Relaxed structures from a DFT study of these cases:
- the reaction Sn* + F* + Hacac(g) → Sn(acac)* + HF(g) at a top Sn atom (originally bonded to 5 O and 1 F) on fluorinated rutile SnO2(110), with 9.3 F per nm²
- the reaction Sn(acac)* + 3 F* → Sn vacancy + SnF3(acac)(g) at a top Sn atom (originally bonded to 5 O and 1 F) on fluorinated rutile SnO2(110), with 9.3 F per nm²
- the reaction Sn* + 4 F* → Sn vacancy + SnF4(g) at a top Sn atom (originally bonded to 5 O and 1 F) on fluorinated rutile SnO2(110), with 9.3 F per nm²
- the reaction Sn* + 4 F* + Hacac(g) → Sn vacancy + SnF3(acac)(g) + HF(g) at a top Sn atom (originally bonded to 5 O and 1 F) on fluorinated rutile SnO2(110), with 9.3 F per nm²
- the reaction Sn* + F* + Sn(acac)2(g) → Sn(acac)* + SnF(acac)(g) at a top Sn atom (originally bonded to 5 O and 1 F) on fluorinated rutile SnO2(110), with 9.3 F per nm²
- the reaction Sn* + 4 F* + Sn(acac)2(g) → Sn vacancy + SnF3(acac)(g) + SnF(acac)(g) at a top Sn atom (originally bonded to 5 O and 1 F) on fluorinated rutile SnO2(110), with 9.3 F per nm²
- a top Sn atom (originally bonded to 5 O and 1 F) carrying 1 acac (the surface has 1 F fewer) on fluorinated rutile SnO2(110), with 9.3 F per nm²

They can include metastable forms and reference structures, such as a clean host or a free molecule. Learned potentials proposed many of the starting structures, and made any amorphous part.

A slab (C5F23H7O86Sn48), relaxed in r2SCAN+rVV10 with the first 78 atoms held:
169
Lattice="11.7086 0 0 4.0184 10.9974 0 0 0 35" pbc="T T F"
F 2.622 1.834 6.001
F 5.241 3.667 6.001
F 7.865 5.499 6.001
F 10.487 7.33 6.001
F 13.108 9.16 6
F 4.019 10.996 6
F 7.162 0.92 6.77
F 9.783 2.751 6.77
F 12.404 4.586 6.769
F 3.317 6.419 6.77
F 5.939 8.251 6.77
F 8.559 10.085 6.769
Sn 11.705 0.003 7.896
Sn 2.618 1.837 7.897
Sn 5.239 3.67 7.898
Sn 7.86 5.502 7.898
Sn 10.481 7.336 7.897
Sn 13.102 9.168 7.897
O 9.626 0.187 8.003
O 4.697 1.655 8.011
O 12.247 2.02 8.004
O 7.318 3.487 8.01
O 3.159 3.853 8.006
O 9.939 5.321 8.011
O 5.781 5.686 8.006
O 12.56 7.154 8.012
O 8.402 7.519 8.005
O 3.473 8.987 8.01
O 11.023 9.352 8.005
O 6.094 10.82 8.011
Sn 5.851 0.004 8.1
Sn 8.472 1.837 8.101
Sn 11.093 3.67 8.098
Sn 13.714 5.503 8.1
Sn 4.627 7.336 8.1
Sn 7.248 9.169 8.099
O 7.161 0.921 9.353
O 9.782 2.755 9.352
O 12.402 4.587 9.352
O 3.316 6.42 9.352
O 5.937 8.254 9.352
O 8.558 10.087 9.352
O 11.704 0.006 9.982
O 2.617 1.838 9.983
O 5.239 3.671 9.983
O 7.86 5.503 9.983
O 10.481 7.336 9.983
O 13.102 9.17 9.983
Sn 1.308 0.92 11.277
Sn 3.929 2.753 11.277
Sn 6.55 4.586 11.278
Sn 9.171 6.419 11.278
Sn 11.792 8.252 11.277
Sn 14.413 10.085 11.277
O 9.217 0.772 11.363
Sn 7.162 0.921 11.416
O 5.106 1.071 11.364
O 11.839 2.604 11.364
Sn 9.783 2.753 11.415
O 7.727 2.903 11.363
O 2.751 4.437 11.364
Sn 12.404 4.586 11.414
O 10.348 4.736 11.364
O 5.373 6.27 11.362
Sn 3.317 6.42 11.415
O 12.969 6.569 11.362
O 7.994 8.103 11.363
Sn 5.938 8.252 11.415
O 3.882 8.402 11.363
O 10.614 9.936 11.362
Sn 8.559 10.085 11.415
O 6.503 10.235 11.362
O 11.706 0.004 12.594
O 2.618 1.837 12.595
O 5.239 3.671 12.595
O 7.86 5.504 12.595
O 10.482 7.336 12.595
O 13.102 9.169 12.594
O 7.163 0.92 13.459
O 9.785 2.75 13.458
O 12.407 4.581 13.457
O 3.322 6.414 13.458
O 5.94 8.248 13.458
O 8.561 10.083 13.458
Sn 11.706 0.003 14.625
Sn 2.619 1.834 14.628
Sn 5.241 3.667 14.628
Sn 7.862 5.502 14.624
Sn 10.488 7.337 14.638
Sn 13.1 9.163 14.638
O 9.649 0.15 14.704
O 4.675 1.686 14.69
O 12.272 1.986 14.7
O 7.296 3.519 14.688
O 3.185 3.816 14.704
O 9.918 5.355 14.696
O 5.806 5.649 14.701
O 12.54 7.182 14.678
O 8.43 7.485 14.708
O 3.449 9.018 14.699
O 11.046 9.32 14.689
O 6.072 10.85 14.685
Sn 5.853 0.004 14.771
Sn 8.472 1.834 14.771
Sn 11.094 3.67 14.771
Sn 13.716 5.501 14.771
Sn 4.628 7.335 14.774
Sn 7.25 9.169 14.771
O 7.151 0.934 16.081
O 9.773 2.76 16.071
O 12.402 4.59 16.074
O 3.314 6.419 16.073
O 5.943 8.252 16.071
O 8.553 10.103 16.077
O 2.634 1.811 16.7
O 5.255 3.645 16.699
O 7.868 5.48 16.691
O 10.508 7.342 16.711
O 13.086 9.148 16.709
O 4.03 10.996 16.691
Sn 3.925 2.751 17.938
Sn 6.553 4.584 17.94
Sn 9.179 6.407 17.918
Sn 14.425 10.071 17.917
O 9.247 0.733 18.018
Sn 1.312 0.912 17.951
O 11.869 2.563 18.048
O 2.773 4.4 18.043
O 5.403 6.229 18.042
O 8.026 8.065 18.046
Sn 11.793 8.253 18.025
O 3.878 8.424 18.048
O 5.102 1.109 18.145
Sn 9.795 2.74 18.145
O 7.699 2.926 18.13
O 10.325 4.747 18.053
O 12.949 6.598 18.089
O 10.632 9.902 18.05
O 6.484 10.26 18.066
Sn 7.178 0.907 18.165
Sn 12.404 4.585 18.155
Sn 3.32 6.416 18.154
Sn 5.947 8.241 18.152
Sn 8.559 10.078 18.153
F 2.619 1.838 19.287
F 5.211 3.698 19.282
F 7.865 5.502 19.275
F 10.458 7.258 19.278
F 13.184 9.161 19.276
F 15.72 10.996 19.274
O 7.437 0.645 20.128
F 9.803 2.713 20.057
F 12.404 4.552 20.059
F 3.359 6.386 20.057
F 5.972 8.226 20.057
F 8.524 10.094 20.064
O 11.198 9.103 21.005
H 6.163 2.958 21.091
C 6.977 1.005 21.3
H 7.913 2.903 21.337
C 6.964 2.457 21.639
C 10.632 9.636 21.954
C 6.599 0.057 22.214
H 8.794 8.812 22.597
H 6.796 2.615 22.701
H 10.188 7.739 22.842
C 9.841 8.767 22.908
H 6.211 0.394 23.165
H 9.91 9.136 23.931

A slab (C5F23H7O86Sn48, net moment 0.1 μB), relaxed in r2SCAN+rVV10 with the first 78 atoms held:
169
Lattice="11.7086 0 0 4.0184 10.9974 0 0 0 35" pbc="T T F"
F 2.622 1.834 6.001
F 5.241 3.667 6.001
F 7.865 5.499 6.001
F 10.487 7.33 6.001
F 13.108 9.16 6
F 4.019 10.996 6
F 7.162 0.92 6.77
F 9.783 2.751 6.77
F 12.404 4.586 6.769
F 3.317 6.419 6.77
F 5.939 8.251 6.77
F 8.559 10.085 6.769
Sn 11.705 0.003 7.896
Sn 2.618 1.837 7.897
Sn 5.239 3.67 7.898
Sn 7.86 5.502 7.898
Sn 10.481 7.336 7.897
Sn 13.102 9.168 7.897
O 9.626 0.187 8.003
O 4.697 1.655 8.011
O 12.247 2.02 8.004
O 7.318 3.487 8.01
O 3.159 3.853 8.006
O 9.939 5.321 8.011
O 5.781 5.686 8.006
O 12.56 7.154 8.012
O 8.402 7.519 8.005
O 3.473 8.987 8.01
O 11.023 9.352 8.005
O 6.094 10.82 8.011
Sn 5.851 0.004 8.1
Sn 8.472 1.837 8.101
Sn 11.093 3.67 8.098
Sn 13.714 5.503 8.1
Sn 4.627 7.336 8.1
Sn 7.248 9.169 8.099
O 7.161 0.921 9.353
O 9.782 2.755 9.352
O 12.402 4.587 9.352
O 3.316 6.42 9.352
O 5.937 8.254 9.352
O 8.558 10.087 9.352
O 11.704 0.006 9.982
O 2.617 1.838 9.983
O 5.239 3.671 9.983
O 7.86 5.503 9.983
O 10.481 7.336 9.983
O 13.102 9.17 9.983
Sn 1.308 0.92 11.277
Sn 3.929 2.753 11.277
Sn 6.55 4.586 11.278
Sn 9.171 6.419 11.278
Sn 11.792 8.252 11.277
Sn 14.413 10.085 11.277
O 9.217 0.772 11.363
Sn 7.162 0.921 11.416
O 5.106 1.071 11.364
O 11.839 2.604 11.364
Sn 9.783 2.753 11.415
O 7.727 2.903 11.363
O 2.751 4.437 11.364
Sn 12.404 4.586 11.414
O 10.348 4.736 11.364
O 5.373 6.27 11.362
Sn 3.317 6.42 11.415
O 12.969 6.569 11.362
O 7.994 8.103 11.363
Sn 5.938 8.252 11.415
O 3.882 8.402 11.363
O 10.614 9.936 11.362
Sn 8.559 10.085 11.415
O 6.503 10.235 11.362
O 11.706 0.004 12.594
O 2.618 1.837 12.595
O 5.239 3.671 12.595
O 7.86 5.504 12.595
O 10.482 7.336 12.595
O 13.102 9.169 12.594
O 7.163 0.919 13.46
O 9.785 2.751 13.46
O 12.407 4.582 13.459
O 3.321 6.415 13.46
O 5.941 8.248 13.46
O 8.561 10.083 13.461
Sn 11.706 0.003 14.626
Sn 2.619 1.834 14.627
Sn 5.241 3.667 14.627
Sn 7.862 5.502 14.625
Sn 10.486 7.337 14.634
Sn 13.102 9.164 14.634
O 9.649 0.151 14.706
O 4.675 1.686 14.694
O 12.271 1.986 14.704
O 7.297 3.519 14.693
O 3.185 3.816 14.709
O 9.918 5.354 14.698
O 5.806 5.649 14.706
O 12.54 7.183 14.687
O 8.429 7.485 14.711
O 3.45 9.018 14.701
O 11.046 9.32 14.696
O 6.071 10.85 14.69
Sn 5.853 0.004 14.773
Sn 8.472 1.834 14.77
Sn 11.094 3.67 14.772
Sn 13.716 5.501 14.772
Sn 4.629 7.335 14.775
Sn 7.25 9.169 14.773
O 7.153 0.934 16.084
O 9.772 2.759 16.076
O 12.401 4.589 16.077
O 3.315 6.419 16.077
O 5.943 8.252 16.076
O 8.554 10.102 16.082
O 0.007 0 16.697
O 2.633 1.811 16.702
O 5.256 3.645 16.701
O 7.87 5.48 16.696
O 10.501 7.338 16.709
O 13.092 9.154 16.707
Sn 3.924 2.75 17.937
Sn 6.552 4.585 17.94
Sn 9.178 6.409 17.928
Sn 14.423 10.072 17.927
O 9.243 0.733 18.039
Sn 1.311 0.912 17.953
O 2.773 4.4 18.047
O 5.402 6.231 18.049
Sn 11.795 8.25 17.997
O 5.104 1.11 18.148
O 11.868 2.563 18.056
Sn 9.796 2.742 18.147
O 7.697 2.924 18.143
O 10.324 4.75 18.066
O 12.95 6.598 18.085
O 8.027 8.066 18.059
O 3.874 8.425 18.06
O 10.635 9.904 18.053
O 6.485 10.261 18.075
Sn 7.177 0.908 18.164
Sn 12.406 4.584 18.156
Sn 3.32 6.416 18.155
Sn 5.946 8.243 18.156
Sn 8.56 10.079 18.157
F 11.701 0 19.282
F 2.621 1.838 19.289
F 5.207 3.701 19.282
F 7.863 5.5 19.283
F 10.469 7.279 19.281
F 13.159 9.162 19.28
O 7.39 0.623 20.144
F 9.798 2.708 20.062
F 12.404 4.558 20.062
F 3.347 6.39 20.06
F 5.97 8.228 20.062
F 8.536 10.101 20.071
H 6.161 2.984 21.072
O 11.145 9.165 21.064
C 6.981 1.037 21.312
H 7.921 2.931 21.257
C 6.981 2.499 21.604
C 10.625 9.716 22.034
C 6.612 0.128 22.272
H 6.852 2.687 22.667
H 8.841 8.807 22.688
H 10.288 7.828 23
C 9.882 8.836 23.019
H 6.253 0.488 23.224
H 9.921 9.256 24.023

A slab (C5F23H7O86Sn48), relaxed in r2SCAN+rVV10 with the first 78 atoms held:
169
Lattice="11.7086 0 0 4.0184 10.9974 0 0 0 35" pbc="T T F"
F 2.622 1.834 6.001
F 5.241 3.667 6.001
F 7.865 5.499 6.001
F 10.487 7.33 6.001
F 13.108 9.16 6
F 4.019 10.996 6
F 7.162 0.92 6.77
F 9.783 2.751 6.77
F 12.404 4.586 6.769
F 3.317 6.419 6.77
F 5.939 8.251 6.77
F 8.559 10.085 6.769
Sn 11.705 0.003 7.896
Sn 2.618 1.837 7.897
Sn 5.239 3.67 7.898
Sn 7.86 5.502 7.898
Sn 10.481 7.336 7.897
Sn 13.102 9.168 7.897
O 9.626 0.187 8.003
O 4.697 1.655 8.011
O 12.247 2.02 8.004
O 7.318 3.487 8.01
O 3.159 3.853 8.006
O 9.939 5.321 8.011
O 5.781 5.686 8.006
O 12.56 7.154 8.012
O 8.402 7.519 8.005
O 3.473 8.987 8.01
O 11.023 9.352 8.005
O 6.094 10.82 8.011
Sn 5.851 0.004 8.1
Sn 8.472 1.837 8.101
Sn 11.093 3.67 8.098
Sn 13.714 5.503 8.1
Sn 4.627 7.336 8.1
Sn 7.248 9.169 8.099
O 7.161 0.921 9.353
O 9.782 2.755 9.352
O 12.402 4.587 9.352
O 3.316 6.42 9.352
O 5.937 8.254 9.352
O 8.558 10.087 9.352
O 11.704 0.006 9.982
O 2.617 1.838 9.983
O 5.239 3.671 9.983
O 7.86 5.503 9.983
O 10.481 7.336 9.983
O 13.102 9.17 9.983
Sn 1.308 0.92 11.277
Sn 3.929 2.753 11.277
Sn 6.55 4.586 11.278
Sn 9.171 6.419 11.278
Sn 11.792 8.252 11.277
Sn 14.413 10.085 11.277
O 9.217 0.772 11.363
Sn 7.162 0.921 11.416
O 5.106 1.071 11.364
O 11.839 2.604 11.364
Sn 9.783 2.753 11.415
O 7.727 2.903 11.363
O 2.751 4.437 11.364
Sn 12.404 4.586 11.414
O 10.348 4.736 11.364
O 5.373 6.27 11.362
Sn 3.317 6.42 11.415
O 12.969 6.569 11.362
O 7.994 8.103 11.363
Sn 5.938 8.252 11.415
O 3.882 8.402 11.363
O 10.614 9.936 11.362
Sn 8.559 10.085 11.415
O 6.503 10.235 11.362
O 11.706 0.004 12.594
O 2.618 1.837 12.595
O 5.239 3.671 12.595
O 7.86 5.504 12.595
O 10.482 7.336 12.595
O 13.102 9.169 12.594
O 7.161 0.92 13.447
O 5.931 8.242 13.446
O 8.562 10.087 13.443
O 9.789 2.757 13.454
O 12.401 4.583 13.456
O 3.32 6.421 13.455
Sn 0.001 0 14.62
Sn 7.866 5.497 14.616
Sn 10.479 7.34 14.63
Sn 13.103 9.171 14.628
O 9.656 0.154 14.672
O 4.676 1.681 14.666
Sn 2.628 1.849 14.669
O 12.273 1.988 14.72
O 7.286 3.518 14.703
Sn 5.228 3.66 14.666
O 3.181 3.827 14.67
O 9.924 5.355 14.676
O 5.805 5.645 14.728
O 12.534 7.189 14.685
O 8.423 7.477 14.669
O 3.448 9.016 14.679
Sn 7.247 9.166 14.739
O 11.049 9.319 14.679
O 6.076 10.865 14.701
Sn 5.853 0.006 14.772
Sn 8.475 1.835 14.751
Sn 11.095 3.672 14.782
Sn 13.71 5.505 14.764
Sn 4.624 7.332 14.782
O 7.201 0.899 16.044
O 5.925 8.3 16.04
O 8.578 10.023 16.028
O 9.751 2.775 16.063
O 12.405 4.598 16.076
O 3.293 6.423 16.066
O 7.915 5.501 16.67
O 10.491 7.335 16.699
O 13.101 9.168 16.695
O 15.692 10.996 16.678
O 2.656 1.892 16.755
O 5.196 3.632 16.756
O 5.102 1.037 17.767
Sn 1.281 0.942 17.878
Sn 6.543 4.648 17.854
O 5.404 6.331 17.895
Sn 11.807 8.242 17.946
Sn 14.392 10.097 17.948
O 11.799 2.582 18.003
Sn 9.179 6.436 17.955
O 8.012 8.075 18.034
O 6.48 10.289 18.021
O 9.202 0.749 18.061
Sn 7.124 0.926 18.127
Sn 9.747 2.774 18.141
O 7.658 2.94 18.1
O 2.783 4.388 18.119
O 10.322 4.78 18.085
Sn 3.34 6.406 18.148
O 12.958 6.591 18.088
Sn 5.92 8.3 18.125
O 3.833 8.451 18.062
O 10.658 9.896 18.057
Sn 8.562 10.074 18.098
Sn 3.968 2.716 18.204
Sn 12.415 4.566 18.161
F 7.847 5.534 19.246
F 11.682 0.026 19.254
F 2.348 1.835 19.326
F 5.269 4.179 19.292
F 10.487 7.351 19.292
F 13.097 9.173 19.296
O 4.779 1.962 19.99
F 5.941 8.258 20.03
F 8.589 10.106 20.008
O 7.24 0.723 20.132
F 9.72 2.729 20.058
F 12.395 4.532 20.071
F 3.392 6.407 20.057
C 4.952 2.36 21.193
C 7.144 1.181 21.336
H 3.905 4.201 21.325
H 2.942 2.784 21.708
H 9.189 1.303 21.815
C 3.931 3.231 21.834
C 6.099 1.935 21.87
H 12.485 10.724 22.12
C 8.298 0.802 22.202
H 6.191 2.21 22.911
H 4.133 3.395 22.889
H 8.145 1.075 23.243

A slab (C5F23H7O86Sn48), relaxed in r2SCAN+rVV10 with the first 78 atoms held:
169
Lattice="11.7086 0 0 4.0184 10.9974 0 0 0 35" pbc="T T F"
F 2.622 1.834 6.001
F 5.241 3.667 6.001
F 7.865 5.499 6.001
F 10.487 7.33 6.001
F 13.108 9.16 6
F 4.019 10.996 6
F 7.162 0.92 6.77
F 9.783 2.751 6.77
F 12.404 4.586 6.769
F 3.317 6.419 6.77
F 5.939 8.251 6.77
F 8.559 10.085 6.769
Sn 11.705 0.003 7.896
Sn 2.618 1.837 7.897
Sn 5.239 3.67 7.898
Sn 7.86 5.502 7.898
Sn 10.481 7.336 7.897
Sn 13.102 9.168 7.897
O 9.626 0.187 8.003
O 4.697 1.655 8.011
O 12.247 2.02 8.004
O 7.318 3.487 8.01
O 3.159 3.853 8.006
O 9.939 5.321 8.011
O 5.781 5.686 8.006
O 12.56 7.154 8.012
O 8.402 7.519 8.005
O 3.473 8.987 8.01
O 11.023 9.352 8.005
O 6.094 10.82 8.011
Sn 5.851 0.004 8.1
Sn 8.472 1.837 8.101
Sn 11.093 3.67 8.098
Sn 13.714 5.503 8.1
Sn 4.627 7.336 8.1
Sn 7.248 9.169 8.099
O 7.161 0.921 9.353
O 9.782 2.755 9.352
O 12.402 4.587 9.352
O 3.316 6.42 9.352
O 5.937 8.254 9.352
O 8.558 10.087 9.352
O 11.704 0.006 9.982
O 2.617 1.838 9.983
O 5.239 3.671 9.983
O 7.86 5.503 9.983
O 10.481 7.336 9.983
O 13.102 9.17 9.983
Sn 1.308 0.92 11.277
Sn 3.929 2.753 11.277
Sn 6.55 4.586 11.278
Sn 9.171 6.419 11.278
Sn 11.792 8.252 11.277
Sn 14.413 10.085 11.277
O 9.217 0.772 11.363
Sn 7.162 0.921 11.416
O 5.106 1.071 11.364
O 11.839 2.604 11.364
Sn 9.783 2.753 11.415
O 7.727 2.903 11.363
O 2.751 4.437 11.364
Sn 12.404 4.586 11.414
O 10.348 4.736 11.364
O 5.373 6.27 11.362
Sn 3.317 6.42 11.415
O 12.969 6.569 11.362
O 7.994 8.103 11.363
Sn 5.938 8.252 11.415
O 3.882 8.402 11.363
O 10.614 9.936 11.362
Sn 8.559 10.085 11.415
O 6.503 10.235 11.362
O 11.706 0.004 12.594
O 2.618 1.837 12.595
O 5.239 3.671 12.595
O 7.86 5.504 12.595
O 10.482 7.336 12.595
O 13.102 9.169 12.594
O 12.403 4.589 13.448
O 5.937 8.251 13.448
O 7.161 0.921 13.46
O 9.766 2.742 13.46
O 3.316 6.42 13.454
O 8.576 10.097 13.46
Sn 11.7 0.011 14.628
Sn 2.624 1.832 14.63
Sn 5.24 3.667 14.63
Sn 7.857 5.508 14.629
Sn 10.484 7.332 14.629
Sn 13.101 9.173 14.629
O 9.651 0.152 14.691
O 4.673 1.689 14.692
O 12.279 1.987 14.683
O 7.294 3.53 14.69
Sn 11.089 3.663 14.747
O 3.18 3.817 14.689
O 9.913 5.35 14.687
O 5.801 5.654 14.687
O 12.541 7.185 14.687
O 8.429 7.489 14.686
O 3.453 9.022 14.691
Sn 7.253 9.177 14.747
O 11.047 9.309 14.689
O 6.063 10.853 14.684
Sn 5.877 0.014 14.819
Sn 8.446 1.827 14.817
Sn 13.713 5.5 14.769
Sn 4.629 7.339 14.77
O 7.163 0.921 16.121
O 9.82 2.726 16.06
O 12.393 4.577 16.056
O 3.317 6.418 16.06
O 5.95 8.26 16.055
O 8.519 10.114 16.06
O 11.697 0.027 16.702
O 2.627 1.821 16.705
O 5.226 3.666 16.692
O 7.855 5.518 16.693
O 10.488 7.32 16.693
O 13.113 9.175 16.691
Sn 3.924 2.76 17.944
O 7.724 2.921 17.895
Sn 6.555 4.565 17.931
Sn 9.171 6.42 17.935
Sn 11.786 8.275 17.933
O 10.613 9.916 17.88
Sn 14.422 10.079 17.936
Sn 1.308 0.922 17.955
O 2.752 4.407 18.028
O 5.404 6.235 18.026
O 12.936 6.604 18.024
O 3.884 8.433 18.018
O 5.097 1.114 18.149
O 11.855 2.571 18.082
Sn 9.775 2.754 18.12
Sn 12.396 4.597 18.137
O 10.319 4.769 18.053
Sn 3.316 6.42 18.135
O 8.022 8.07 18.052
Sn 5.946 8.242 18.136
Sn 8.563 10.086 18.121
O 6.484 10.269 18.076
O 9.23 0.727 18.157
Sn 7.161 0.913 18.454
F 13.239 9.01 19.248
F 2.61 1.851 19.291
F 5.114 3.826 19.253
F 7.864 5.483 19.279
F 10.478 7.358 19.279
F 4.024 10.986 19.289
F 9.687 2.781 20.037
F 12.384 4.61 20.044
F 3.312 6.431 20.041
F 5.951 8.232 20.043
F 8.639 10.069 20.035
O 6.848 2.188 20.108
O 11.466 10.597 20.096
C 7.087 2.119 21.367
C 11.571 10.734 21.368
H 7.728 4.097 21.7
H 12.727 8.984 21.728
H 5.992 3.868 21.879
H 10.991 8.783 21.918
C 7.426 0.949 22.032
C 6.964 3.418 22.088
C 11.824 9.464 22.11
H 7.57 0.978 23.1
H 7.097 3.305 23.161
H 11.919 9.628 23.18

A slab (C5F23H7O86Sn48), relaxed in r2SCAN+rVV10 with the first 78 atoms held:
169
Lattice="11.7086 0 0 4.0184 10.9974 0 0 0 35" pbc="T T F"
F 2.622 1.834 6.001
F 5.241 3.667 6.001
F 7.865 5.499 6.001
F 10.487 7.33 6.001
F 13.108 9.16 6
F 4.019 10.996 6
F 7.162 0.92 6.77
F 9.783 2.751 6.77
F 12.404 4.586 6.769
F 3.317 6.419 6.77
F 5.939 8.251 6.77
F 8.559 10.085 6.769
Sn 11.705 0.003 7.896
Sn 2.618 1.837 7.897
Sn 5.239 3.67 7.898
Sn 7.86 5.502 7.898
Sn 10.481 7.336 7.897
Sn 13.102 9.168 7.897
O 9.626 0.187 8.003
O 4.697 1.655 8.011
O 12.247 2.02 8.004
O 7.318 3.487 8.01
O 3.159 3.853 8.006
O 9.939 5.321 8.011
O 5.781 5.686 8.006
O 12.56 7.154 8.012
O 8.402 7.519 8.005
O 3.473 8.987 8.01
O 11.023 9.352 8.005
O 6.094 10.82 8.011
Sn 5.851 0.004 8.1
Sn 8.472 1.837 8.101
Sn 11.093 3.67 8.098
Sn 13.714 5.503 8.1
Sn 4.627 7.336 8.1
Sn 7.248 9.169 8.099
O 7.161 0.921 9.353
O 9.782 2.755 9.352
O 12.402 4.587 9.352
O 3.316 6.42 9.352
O 5.937 8.254 9.352
O 8.558 10.087 9.352
O 11.704 0.006 9.982
O 2.617 1.838 9.983
O 5.239 3.671 9.983
O 7.86 5.503 9.983
O 10.481 7.336 9.983
O 13.102 9.17 9.983
Sn 1.308 0.92 11.277
Sn 3.929 2.753 11.277
Sn 6.55 4.586 11.278
Sn 9.171 6.419 11.278
Sn 11.792 8.252 11.277
Sn 14.413 10.085 11.277
O 9.217 0.772 11.363
Sn 7.162 0.921 11.416
O 5.106 1.071 11.364
O 11.839 2.604 11.364
Sn 9.783 2.753 11.415
O 7.727 2.903 11.363
O 2.751 4.437 11.364
Sn 12.404 4.586 11.414
O 10.348 4.736 11.364
O 5.373 6.27 11.362
Sn 3.317 6.42 11.415
O 12.969 6.569 11.362
O 7.994 8.103 11.363
Sn 5.938 8.252 11.415
O 3.882 8.402 11.363
O 10.614 9.936 11.362
Sn 8.559 10.085 11.415
O 6.503 10.235 11.362
O 11.706 0.004 12.594
O 2.618 1.837 12.595
O 5.239 3.671 12.595
O 7.86 5.504 12.595
O 10.482 7.336 12.595
O 13.102 9.169 12.594
O 7.162 0.922 13.447
O 9.779 2.751 13.443
O 12.411 4.597 13.446
O 3.314 6.418 13.455
O 5.941 8.256 13.456
O 8.552 10.081 13.454
Sn 2.614 1.842 14.62
Sn 5.239 3.668 14.629
Sn 7.863 5.499 14.63
Sn 10.476 7.342 14.616
O 9.647 0.161 14.666
O 4.667 1.687 14.672
O 12.265 1.974 14.701
O 7.293 3.52 14.678
Sn 11.095 3.673 14.738
O 3.185 3.823 14.68
O 9.919 5.362 14.668
O 5.808 5.65 14.685
O 12.537 7.194 14.727
O 8.418 7.484 14.678
O 3.452 9.012 14.67
Sn 13.114 9.179 14.665
O 11.056 9.321 14.703
O 6.069 10.851 14.72
Sn 15.715 10.99 14.668
Sn 5.848 0.007 14.751
Sn 8.471 1.835 14.772
Sn 13.718 5.507 14.782
Sn 4.632 7.334 14.765
Sn 7.247 9.167 14.783
O 7.122 0.943 16.044
O 9.763 2.818 16.027
O 12.417 4.54 16.04
O 3.339 6.416 16.066
O 5.937 8.241 16.076
O 8.591 10.065 16.063
O 2.65 1.842 16.678
O 5.242 3.67 16.695
O 7.851 5.503 16.699
O 10.429 7.338 16.67
O 13.145 9.206 16.756
O 15.687 10.946 16.755
O 9.221 0.805 17.762
Sn 1.334 0.899 17.879
Sn 3.951 2.741 17.948
Sn 6.536 4.597 17.946
O 12.938 6.507 17.898
Sn 11.8 8.19 17.857
O 11.862 2.549 18.019
O 10.33 4.763 18.034
Sn 9.163 6.402 17.954
O 6.543 10.256 18.003
Sn 7.201 0.915 18.127
O 5.122 1.092 18.062
Sn 9.78 2.765 18.097
O 7.684 2.943 18.058
O 2.801 4.388 18.062
Sn 12.422 4.537 18.124
O 5.384 6.248 18.086
Sn 3.293 6.433 18.148
O 8.02 8.058 18.083
O 3.851 8.451 18.119
O 10.685 9.899 18.102
Sn 8.596 10.064 18.141
Sn 5.927 8.272 18.161
Sn 14.375 10.123 18.201
F 10.493 7.304 19.247
F 0.269 0.006 19.327
F 2.643 1.815 19.255
F 5.245 3.666 19.297
F 7.855 5.488 19.293
F 13.074 8.658 19.295
F 9.755 2.73 20.007
F 12.401 4.572 20.03
O 13.56 10.88 19.982
O 7.083 1.118 20.133
F 3.245 6.432 20.058
F 5.948 8.301 20.07
F 8.62 10.109 20.058
C 13.396 10.485 21.187
C 7.181 0.657 21.335
H 14.566 8.711 21.259
H 5.133 0.554 21.801
C 14.434 9.637 21.829
H 15.391 10.164 21.798
C 12.247 10.9 21.866
H 5.877 2.112 22.146
C 6.029 1.032 22.204
H 14.185 9.387 22.857
H 12.156 10.619 22.905
H 6.172 0.733 23.239
